Relaxed surfaces of CuNbF8 (P2/c)

Miller indices refer to the conventional cell with roughly a = 4.6 Å, b = 11.2 Å, c = 5.0 Å, beta = 90.0°. A slab's termination, or an adsorbate's site, needn't be the most stable one. Unless it was free, the lattice is the bulk crystal's, which may come from another functional.

A (010) slab (2 Cu, 16 F and 2 Nb atoms, net moment 4 μB), relaxed in r2SCAN+rVV10:
20
Lattice="4.6015 0 0 0.0011 4.9133 0 0 0 24.4373" pbc="T T F"
F 3.425 2.884 7.377
F 1.178 4.486 7.377
Nb 2.302 3.685 8.584
F 3.335 0.291 8.885
F 1.267 2.166 8.885
F 3.449 2.965 10.149
F 1.154 4.405 10.149
Cu 0.001 3.685 11.461
F 3.59 0.367 11.626
F 1.012 2.089 11.626
F 3.59 2.824 12.812
F 1.013 4.546 12.812
Cu 0 1.228 12.976
F 3.448 0.509 14.288
F 1.154 1.948 14.288
F 3.335 2.747 15.553
F 1.268 4.623 15.553
Nb 2.301 1.228 15.853
F 3.424 0.427 17.061
F 1.178 2.029 17.061

A (010) slab (4 Cu, 32 F and 4 Nb atoms, net moment 8 μB), relaxed in r2SCAN+rVV10 with the first 26 atoms held:
40
Lattice="4.6015 0 0 0.0011 4.9133 0 0 0 35.629" pbc="T T F"
Cu 0.001 3.685 11.461
F 3.59 0.367 11.625
F 1.012 2.089 11.625
F 3.59 2.824 12.812
F 1.013 4.546 12.812
Cu 0 1.228 12.976
F 3.447 0.508 14.287
F 1.155 1.949 14.287
F 3.334 2.745 15.545
F 1.269 4.625 15.545
Nb 2.301 1.228 15.851
F 3.43 0.414 17.047
F 1.172 2.043 17.047
F 3.431 2.871 18.582
F 1.172 4.499 18.582
Nb 2.302 3.685 19.778
F 3.334 0.289 20.084
F 1.268 2.168 20.084
F 3.447 2.965 21.342
F 1.156 4.405 21.342
Cu 0.001 3.685 22.653
F 3.59 0.367 22.817
F 1.012 2.089 22.817
F 3.59 2.824 24.004
F 1.013 4.546 24.004
Cu 0 1.228 24.168
F 3.425 2.884 7.377
F 1.178 4.486 7.377
Nb 2.302 3.685 8.584
F 3.335 0.291 8.885
F 1.267 2.166 8.885
F 3.449 2.965 10.149
F 1.154 4.405 10.149
F 3.448 0.509 25.48
F 1.154 1.948 25.48
F 3.335 2.747 26.745
F 1.268 4.623 26.745
Nb 2.301 1.228 27.045
F 3.424 0.427 28.252
F 1.178 2.029 28.252
